Relaxed structures from a DFT study of an N vacancy near the interface of pseudomorphic Al0.5Ga0.5N on GaN(0001)

They can include metastable forms and reference structures, such as a clean host or a free molecule. Learned potentials proposed many of the starting structures, and made any amorphous part.

A periodic cell (Al80Ga240N319, charge +2, net moment 1 μB), relaxed in HSE06:
639
Lattice="12.7344 11.0283 0 -12.7344 11.0283 0 0 0 25.6158" pbc="T T T"
N 0.001 1.84 0.733
N -4.778 4.594 0.685
N -1.59 4.596 0.733
N 1.589 4.594 0.689
N 4.776 4.596 0.73
N -6.37 7.351 0.683
N -3.182 7.353 0.73
N -0.003 7.351 0.686
N 3.184 7.353 0.73
N 6.364 7.351 0.683
N -11.142 10.111 0.729
N -7.962 10.109 0.683
N -4.774 10.111 0.727
N -1.595 10.108 0.683
N 1.593 10.111 0.727
N 4.772 10.108 0.683
N 7.96 10.111 0.728
N 11.14 10.109 0.685
N -9.554 12.866 0.687
N -6.366 12.868 0.728
N -3.186 12.865 0.681
N 0.001 12.868 0.725
N 3.181 12.865 0.681
N 6.368 12.868 0.727
N 9.548 12.866 0.686
N -4.778 15.622 0.682
N -1.591 15.625 0.725
N 1.589 15.623 0.68
N 4.776 15.625 0.726
N -3.182 18.382 0.727
N -0.003 18.38 0.682
N 3.185 18.382 0.726
Ga -3.19 3.674 1.338
Ga 3.178 3.674 1.338
Ga -4.782 6.431 1.335
Ga 1.586 6.431 1.338
Ga 4.78 6.437 1.349
Ga -9.546 9.193 1.348
Ga -6.373 9.188 1.334
Ga -3.179 9.194 1.348
Ga -0.006 9.189 1.335
Ga 3.188 9.194 1.348
Ga 6.361 9.188 1.334
Ga 9.555 9.193 1.347
Ga -7.964 11.944 1.335
Ga -1.597 11.945 1.333
Ga 4.769 11.945 1.333
Ga 7.962 11.95 1.348
Ga 11.136 11.944 1.338
Ga -4.77 11.951 1.347
Ga 1.596 11.951 1.346
Ga -6.362 14.707 1.348
Ga -3.189 14.702 1.333
Ga 0.004 14.708 1.345
Ga 3.177 14.702 1.332
Ga 6.37 14.707 1.347
Ga -4.781 17.459 1.333
Ga -1.588 17.464 1.346
Ga 1.586 17.458 1.333
Ga 4.779 17.464 1.347
Ga -0.006 20.215 1.334
Ga 0.004 3.679 1.353
Ga -1.588 6.437 1.351
Ga -11.138 11.95 1.351
N -3.186 3.676 3.302
N 0.001 3.677 3.313
N 3.18 3.676 3.302
N -4.779 6.433 3.297
N -1.591 6.434 3.31
N 1.589 6.432 3.302
N 4.776 6.435 3.306
N -9.55 9.191 3.304
N -6.37 9.19 3.296
N -3.183 9.192 3.304
N -0.003 9.19 3.297
N 3.184 9.192 3.305
N 6.364 9.189 3.296
N 9.551 9.191 3.304
N -11.142 11.949 3.31
N -7.962 11.946 3.297
N -4.774 11.949 3.304
N -1.595 11.947 3.295
N 1.592 11.949 3.303
N 4.772 11.946 3.295
N 7.959 11.948 3.305
N 11.14 11.946 3.302
N -6.366 14.706 3.305
N -3.186 14.703 3.294
N 0.001 14.706 3.302
N 3.18 14.703 3.294
N 6.367 14.706 3.304
N -4.778 17.46 3.295
N -1.591 17.462 3.303
N 1.589 17.46 3.295
N 4.776 17.463 3.303
N -0.003 20.217 3.297
Ga -0.002 1.836 3.931
Ga -4.779 4.597 3.931
Ga -1.595 4.595 3.931
Ga 1.593 4.596 3.935
Ga 4.776 4.595 3.928
Ga -6.369 7.353 3.931
Ga -3.188 7.354 3.928
Ga 0 7.356 3.932
Ga 3.183 7.354 3.928
Ga 6.368 7.353 3.931
Ga -11.144 10.106 3.928
Ga -7.959 10.109 3.931
Ga -4.778 10.11 3.927
Ga -1.592 10.112 3.931
Ga 1.59 10.111 3.928
Ga 4.775 10.111 3.931
Ga 7.956 10.108 3.927
Ga 11.142 10.107 3.931
Ga -9.549 12.866 3.932
Ga -6.368 12.866 3.928
Ga -3.183 12.868 3.93
Ga -0.002 12.867 3.927
Ga 3.183 12.868 3.93
Ga 6.363 12.866 3.927
Ga 9.548 12.866 3.931
Ga -4.774 15.624 3.93
Ga -1.593 15.622 3.926
Ga 1.591 15.624 3.93
Ga 4.772 15.623 3.927
Ga -3.185 18.379 3.927
Ga 0 18.379 3.93
Ga 3.181 18.379 3.927
N -0.002 1.837 5.902
N -4.779 4.596 5.893
N -1.594 4.595 5.902
N 1.591 4.595 5.904
N 4.775 4.595 5.893
N -6.369 7.353 5.892
N -3.187 7.354 5.892
N -0.001 7.354 5.896
N 3.183 7.353 5.893
N 6.367 7.352 5.892
N -11.144 10.107 5.891
N -7.96 10.109 5.892
N -4.778 10.11 5.89
N -1.593 10.11 5.892
N 1.59 10.11 5.89
N 4.775 10.11 5.891
N 7.957 10.108 5.89
N 11.141 10.107 5.893
N -9.55 12.866 5.896
N -6.368 12.866 5.891
N -3.184 12.867 5.891
N -0.002 12.866 5.888
N 3.182 12.867 5.89
N 6.364 12.866 5.89
N 9.548 12.865 5.894
N -4.776 15.623 5.891
N -1.593 15.623 5.888
N 1.59 15.623 5.89
N 4.772 15.623 5.889
N -3.185 18.379 5.889
N -0.001 18.379 5.891
N 3.182 18.379 5.889
Ga -3.193 3.674 6.513
Ga -0.002 3.676 6.517
Ga 3.189 3.675 6.515
Ga -4.779 6.435 6.518
Ga -1.596 6.441 6.513
Ga 1.593 6.44 6.515
Ga 4.776 6.434 6.518
Ga -9.551 9.187 6.518
Ga -6.368 9.19 6.519
Ga -3.186 9.194 6.518
Ga -0.001 9.196 6.518
Ga 3.182 9.194 6.518
Ga 6.365 9.19 6.518
Ga 9.547 9.186 6.518
Ga -11.139 11.941 6.513
Ga -7.956 11.945 6.519
Ga -4.775 11.948 6.518
Ga -1.592 11.95 6.519
Ga 1.589 11.949 6.518
Ga 4.772 11.948 6.518
Ga 7.952 11.944 6.517
Ga 11.136 11.941 6.513
Ga -6.365 14.704 6.518
Ga -3.183 14.704 6.519
Ga -0.002 14.704 6.518
Ga 3.181 14.705 6.518
Ga 6.361 14.704 6.517
Ga -4.775 17.461 6.518
Ga -1.593 17.459 6.518
Ga 1.591 17.46 6.519
Ga 4.772 17.46 6.518
Ga -0.001 20.214 6.518
N -3.194 3.674 8.482
N -0.003 3.675 8.512
N 3.188 3.675 8.486
N -4.778 6.434 8.482
N -1.596 6.44 8.485
N 1.592 6.439 8.486
N 4.775 6.434 8.485
N -9.551 9.188 8.483
N -6.368 9.19 8.48
N -3.186 9.193 8.483
N -0.001 9.192 8.482
N 3.182 9.193 8.483
N 6.365 9.19 8.48
N 9.546 9.187 8.483
N -11.139 11.942 8.486
N -7.959 11.946 8.482
N -4.776 11.948 8.482
N -1.593 11.948 8.48
N 1.589 11.948 8.482
N 4.773 11.948 8.479
N 7.954 11.945 8.483
N 11.134 11.941 8.482
N -6.367 14.703 8.483
N -3.184 14.704 8.479
N -0.002 14.704 8.481
N 3.181 14.704 8.479
N 6.362 14.703 8.482
N -4.777 17.46 8.48
N -1.594 17.46 8.482
N 1.59 17.461 8.48
N 4.773 17.461 8.482
N -0.001 20.217 8.482
Ga -0.004 1.81 9.07
Ga -4.789 4.599 9.105
Ga -1.618 4.607 9.07
Ga 1.611 4.607 9.073
Ga 4.785 4.598 9.109
Ga -6.372 7.354 9.108
Ga -3.195 7.36 9.108
Ga -0.001 7.362 9.105
Ga 3.189 7.36 9.109
Ga 6.371 7.354 9.108
Ga -11.143 10.097 9.108
Ga -7.958 10.107 9.108
Ga -4.779 10.111 9.111
Ga -1.593 10.115 9.108
Ga 1.59 10.114 9.11
Ga 4.776 10.113 9.107
Ga 7.954 10.106 9.11
Ga 11.139 10.097 9.105
Ga -9.544 12.862 9.105
Ga -6.366 12.865 9.11
Ga -3.183 12.868 9.109
Ga -0.003 12.867 9.112
Ga 3.181 12.868 9.108
Ga 6.36 12.865 9.11
Ga 9.541 12.861 9.102
Ga -4.771 15.624 9.107
Ga -1.593 15.621 9.111
Ga 1.59 15.623 9.109
Ga 4.767 15.623 9.11
Ga -3.186 18.375 9.11
Ga -0.001 18.375 9.108
Ga 3.18 18.376 9.111
N -0.007 1.82 11.082
N -4.779 4.597 11.07
N -1.611 4.599 11.082
N 1.599 4.6 11.088
N 4.773 4.595 11.077
N -6.368 7.354 11.07
N -3.189 7.351 11.077
N 0.001 7.353 11.073
N 3.182 7.351 11.077
N 6.369 7.354 11.07
N -11.148 10.107 11.077
N -7.959 10.11 11.07
N -4.781 10.108 11.075
N -1.591 10.11 11.07
N 1.587 10.108 11.075
N 4.777 10.112 11.068
N 7.955 10.107 11.075
N 11.142 10.107 11.07
N -9.55 12.868 11.073
N -6.371 12.864 11.075
N -3.183 12.867 11.069
N -0.004 12.865 11.075
N 3.183 12.868 11.069
N 6.362 12.865 11.074
N 9.549 12.866 11.071
N -4.773 15.624 11.068
N -1.595 15.622 11.074
N 1.591 15.625 11.069
N 4.769 15.623 11.074
N -3.187 18.377 11.074
N 0 18.381 11.07
N 3.179 18.378 11.075
Ga -0.008 3.672 11.43
Ga -3.212 3.666 11.694
Ga 3.201 3.667 11.699
Ga -4.786 6.435 11.707
Ga 4.783 6.438 11.696
Ga -1.594 6.454 11.686
Ga 1.592 6.455 11.699
Ga -9.546 9.185 11.695
Ga -6.37 9.189 11.71
Ga -3.185 9.199 11.695
Ga -0.004 9.2 11.71
Ga 3.186 9.201 11.694
Ga 6.362 9.189 11.71
Ga 9.545 9.183 11.696
Ga -11.127 11.936 11.686
Ga -7.953 11.941 11.71
Ga -4.771 11.949 11.699
Ga -1.595 11.95 11.71
Ga 4.768 11.948 11.709
Ga 7.947 11.942 11.698
Ga 11.119 11.93 11.694
Ga 1.591 11.953 11.699
Ga -6.356 14.703 11.694
Ga -3.183 14.702 11.71
Ga 0 14.705 11.7
Ga 3.176 14.703 11.71
Ga 6.356 14.704 11.696
Ga -4.777 17.458 11.71
Ga -1.591 17.459 11.699
Ga 1.588 17.457 11.71
Ga 4.773 17.461 11.699
Ga -0.004 20.209 11.707
N -1.553 6.447 13.649
N -11.112 11.975 13.649
N -3.228 3.652 13.672
N 3.168 3.658 13.674
N -4.805 6.415 13.68
N 1.568 6.429 13.674
N 4.807 6.452 13.657
N -9.517 9.209 13.653
N -6.397 9.174 13.68
N -3.151 9.21 13.653
N -0.031 9.168 13.68
N 3.214 9.22 13.652
N 6.334 9.174 13.679
N 9.572 9.203 13.653
N -7.993 11.932 13.68
N -1.622 11.929 13.679
N 4.743 11.933 13.679
N 11.099 11.923 13.672
N -4.744 11.964 13.655
N 1.62 11.966 13.655
N 7.987 11.965 13.655
N -6.326 14.717 13.652
N -3.211 14.686 13.679
N 0.03 14.723 13.655
N 3.15 14.687 13.679
N 6.388 14.719 13.653
N -4.807 17.442 13.679
N 1.561 17.445 13.68
N -1.563 17.48 13.656
N 4.806 17.479 13.655
N -0.032 20.203 13.68
Ga -0.009 1.635 14.335
Al -4.818 4.601 14.266
Ga 4.832 4.606 14.282
Ga -1.773 4.689 14.335
Al 1.822 4.729 14.341
Al -6.376 7.355 14.263
Ga -3.207 7.381 14.281
Al 0.001 7.365 14.274
Ga 3.221 7.396 14.282
Al 6.375 7.356 14.264
Ga -11.131 10.075 14.281
Al -7.957 10.108 14.264
Ga -4.776 10.116 14.277
Al -1.592 10.115 14.264
Ga 1.592 10.12 14.278
Al 4.777 10.118 14.263
Ga 7.955 10.108 14.278
Al 11.126 10.071 14.266
Al -9.539 12.862 14.274
Ga -6.358 12.863 14.278
Al -3.182 12.866 14.262
Ga 0.001 12.871 14.276
Al 3.179 12.868 14.262
Ga 6.361 12.866 14.277
Al 9.53 12.856 14.273
Al -4.765 15.622 14.263
Ga -1.587 15.623 14.276
Al 1.588 15.622 14.262
Ga 4.766 15.625 14.276
Ga -3.183 18.373 14.277
Al -0.002 18.371 14.263
Ga 3.186 18.375 14.277
N 0.027 1.858 16.225
N -4.806 4.575 16.156
N -1.562 4.61 16.225
N 1.56 4.577 16.152
N 4.803 4.612 16.233
N -6.398 7.333 16.157
N -0.032 7.333 16.16
N 6.334 7.334 16.158
N -3.152 7.366 16.231
N 3.211 7.369 16.233
N -11.115 10.131 16.231
N -7.992 10.091 16.158
N -4.747 10.125 16.233
N -1.625 10.09 16.158
N 1.62 10.126 16.233
N 4.743 10.091 16.158
N 7.987 10.126 16.233
N 11.109 10.094 16.156
N -9.583 12.849 16.16
N -3.216 12.848 16.158
N 3.15 12.848 16.158
N 9.517 12.847 16.159
N -6.339 12.883 16.233
N 0.028 12.883 16.233
N 6.395 12.884 16.233
N -4.808 15.605 16.157
N -1.563 15.641 16.233
N 1.559 15.606 16.158
N 4.803 15.641 16.232
N -3.156 18.398 16.233
N -0.033 18.365 16.157
N 3.212 18.399 16.232
Ga -3.217 3.657 16.827
Al 0.007 3.681 16.8
Ga 3.199 3.656 16.829
Ga -4.79 6.43 16.812
Al 4.786 6.44 16.808
Al -1.585 6.459 16.818
Ga 1.581 6.457 16.829
Al -9.542 9.19 16.805
Ga -6.375 9.184 16.808
Al -3.179 9.199 16.805
Ga -0.01 9.198 16.811
Al 3.19 9.203 16.806
Ga 6.356 9.185 16.809
Al 9.55 9.189 16.805
Al -11.117 11.941 16.818
Ga -7.958 11.936 16.811
Ga -1.601 11.946 16.806
Ga 4.762 11.944 16.808
Al 7.953 11.945 16.806
Ga 11.108 11.929 16.827
Al -4.767 11.951 16.802
Al 1.596 11.955 16.802
Al -6.353 14.705 16.806
Ga -3.19 14.699 16.806
Al 0.005 14.708 16.801
Ga 3.171 14.7 16.806
Al 6.364 14.706 16.805
Ga -4.783 17.455 16.808
Al -1.587 17.463 16.802
Ga 1.582 17.455 16.806
Al 4.779 17.464 16.802
Ga -0.01 20.208 16.811
N 0.035 3.697 18.68
N -1.557 6.45 18.696
N 4.808 6.453 18.695
N -9.518 9.213 18.694
N -3.149 9.208 18.694
N 3.217 9.209 18.695
N 9.585 9.212 18.694
N -11.111 11.97 18.696
N -4.742 11.967 18.694
N 1.626 11.966 18.693
N 7.994 11.968 18.695
N -6.335 14.725 18.695
N 0.034 14.725 18.693
N 6.403 14.725 18.694
N -1.558 17.483 18.693
N 4.809 17.482 18.693
N -3.213 3.659 18.766
N 3.15 3.659 18.767
N -4.806 6.415 18.763
N 1.56 6.414 18.767
N -6.399 9.173 18.762
N -0.032 9.17 18.764
N 6.335 9.173 18.763
N -7.992 11.93 18.764
N -1.624 11.928 18.762
N 4.744 11.929 18.763
N 11.112 11.932 18.766
N -3.216 14.686 18.762
N 3.152 14.687 18.762
N -4.808 17.444 18.763
N 1.56 17.445 18.762
N -0.032 20.203 18.763
Ga 0.009 1.844 19.347
Al -4.786 4.594 19.342
Ga -1.583 4.601 19.347
Al 1.585 4.592 19.344
Ga 4.789 4.603 19.346
Al -6.375 7.35 19.337
Ga -3.179 7.36 19.344
Al -0.007 7.353 19.345
Ga 3.197 7.361 19.346
Al 6.363 7.35 19.338
Ga -11.134 10.111 19.343
Al -7.965 10.105 19.338
Ga -4.768 10.115 19.339
Al -1.599 10.108 19.338
Ga 1.6 10.117 19.34
Al 4.77 10.107 19.338
Ga 7.966 10.114 19.34
Al 11.136 10.102 19.342
Al -9.554 12.861 19.345
Ga -6.357 12.871 19.34
Al -3.189 12.864 19.335
Ga 0.008 12.872 19.336
Al 3.177 12.864 19.336
Ga 6.373 12.872 19.34
Al 9.54 12.861 19.346
Al -4.779 15.621 19.337
Ga -1.583 15.628 19.336
Al 1.585 15.62 19.335
Ga 4.781 15.629 19.338
Ga -3.175 18.385 19.338
Al -0.006 18.376 19.336
Ga 3.191 18.385 19.338
N -4.809 4.575 21.228
N 1.555 4.574 21.228
N -6.402 7.332 21.226
N -0.035 7.331 21.23
N 6.331 7.332 21.227
N -7.995 10.09 21.227
N -1.627 10.088 21.226
N 4.74 10.089 21.227
N 11.107 10.091 21.228
N -9.587 12.847 21.23
N -3.219 12.846 21.225
N 3.148 12.846 21.225
N 9.516 12.847 21.23
N -4.812 15.604 21.226
N 1.557 15.604 21.225
N -0.035 18.362 21.225
N 0.03 1.858 21.297
N -1.56 4.612 21.297
N 4.804 4.613 21.298
N -3.153 7.369 21.297
N 3.213 7.369 21.298
N -11.113 10.129 21.297
N -4.745 10.127 21.295
N 1.621 10.126 21.296
N 7.989 10.128 21.296
N -6.338 12.884 21.296
N 0.03 12.884 21.294
N 6.398 12.884 21.296
N -1.562 15.642 21.294
N 4.806 15.642 21.294
N -3.154 18.4 21.295
N 3.214 18.4 21.294
Ga -3.195 3.671 21.874
Al 0.005 3.68 21.877
Ga 3.173 3.671 21.874
Ga -4.787 6.428 21.871
Al -1.587 6.437 21.874
Ga 1.581 6.428 21.874
Al 4.781 6.437 21.873
Al -9.545 9.194 21.87
Ga -6.377 9.185 21.868
Al -3.178 9.194 21.87
Ga -0.011 9.187 21.87
Al 3.189 9.195 21.871
Ga 6.356 9.185 21.869
Al 9.555 9.194 21.87
Ga -7.968 11.941 21.871
Ga -1.602 11.943 21.866
Ga 4.764 11.942 21.868
Ga 11.132 11.941 21.874
Al -11.137 11.951 21.874
Al -4.769 11.951 21.869
Al 1.596 11.952 21.868
Al 7.962 11.95 21.872
Al -6.361 14.708 21.871
Ga -3.193 14.699 21.866
Al 0.005 14.708 21.866
Ga 3.172 14.699 21.866
Al 6.371 14.708 21.87
Ga -4.785 17.456 21.868
Al -1.587 17.465 21.867
Ga 1.581 17.456 21.866
Al 4.78 17.465 21.868
Ga -0.011 20.212 21.87
N -3.217 3.657 23.827
N 0.035 3.697 23.767
N 3.148 3.657 23.827
N -4.809 6.414 23.825
N 1.557 6.413 23.827
N -1.557 6.453 23.765
N 4.81 6.454 23.764
N -9.517 9.212 23.762
N -6.402 9.171 23.823
N -3.149 9.21 23.762
N -0.034 9.17 23.825
N 3.218 9.21 23.763
N 6.333 9.171 23.824
N 9.586 9.212 23.762
N -7.994 11.929 23.825
N -1.626 11.928 23.822
N 4.741 11.928 23.823
N 11.109 11.929 23.827
N -11.109 11.969 23.765
N -4.741 11.968 23.761
N 1.626 11.968 23.761
N 7.994 11.968 23.764
N -6.333 14.725 23.763
N -3.218 14.685 23.822
N 0.035 14.725 23.759
N 3.15 14.685 23.822
N 6.403 14.725 23.762
N -4.81 17.443 23.823
N 1.558 17.443 23.822
N -1.557 17.483 23.76
N 4.81 17.483 23.761
N -0.034 20.2 23.825
Ga 0.005 1.841 24.398
Al -4.78 4.594 24.403
Ga -1.587 4.599 24.398
Al 1.588 4.594 24.406
Ga 4.781 4.599 24.395
Al -6.372 7.351 24.4
Ga -3.179 7.356 24.394
Al -0.004 7.351 24.404
Ga 3.189 7.356 24.395
Al 6.364 7.351 24.401
Ga -11.137 10.112 24.394
Al -7.963 10.107 24.401
Ga -4.771 10.113 24.392
Al -1.596 10.108 24.4
Ga 1.597 10.114 24.392
Al 4.771 10.108 24.4
Ga 7.964 10.113 24.393
Al 11.138 10.107 24.402
Al -9.555 12.864 24.404
Ga -6.362 12.87 24.393
Al -3.187 12.865 24.399
Ga 0.005 12.87 24.39
Al 3.179 12.865 24.399
Ga 6.371 12.87 24.392
Al 9.546 12.864 24.404
Al -4.779 15.622 24.4
Ga -1.587 15.627 24.39
Al 1.587 15.622 24.398
Ga 4.78 15.627 24.391
Ga -3.178 18.384 24.391
Al -0.004 18.378 24.399
Ga 3.188 18.384 24.391
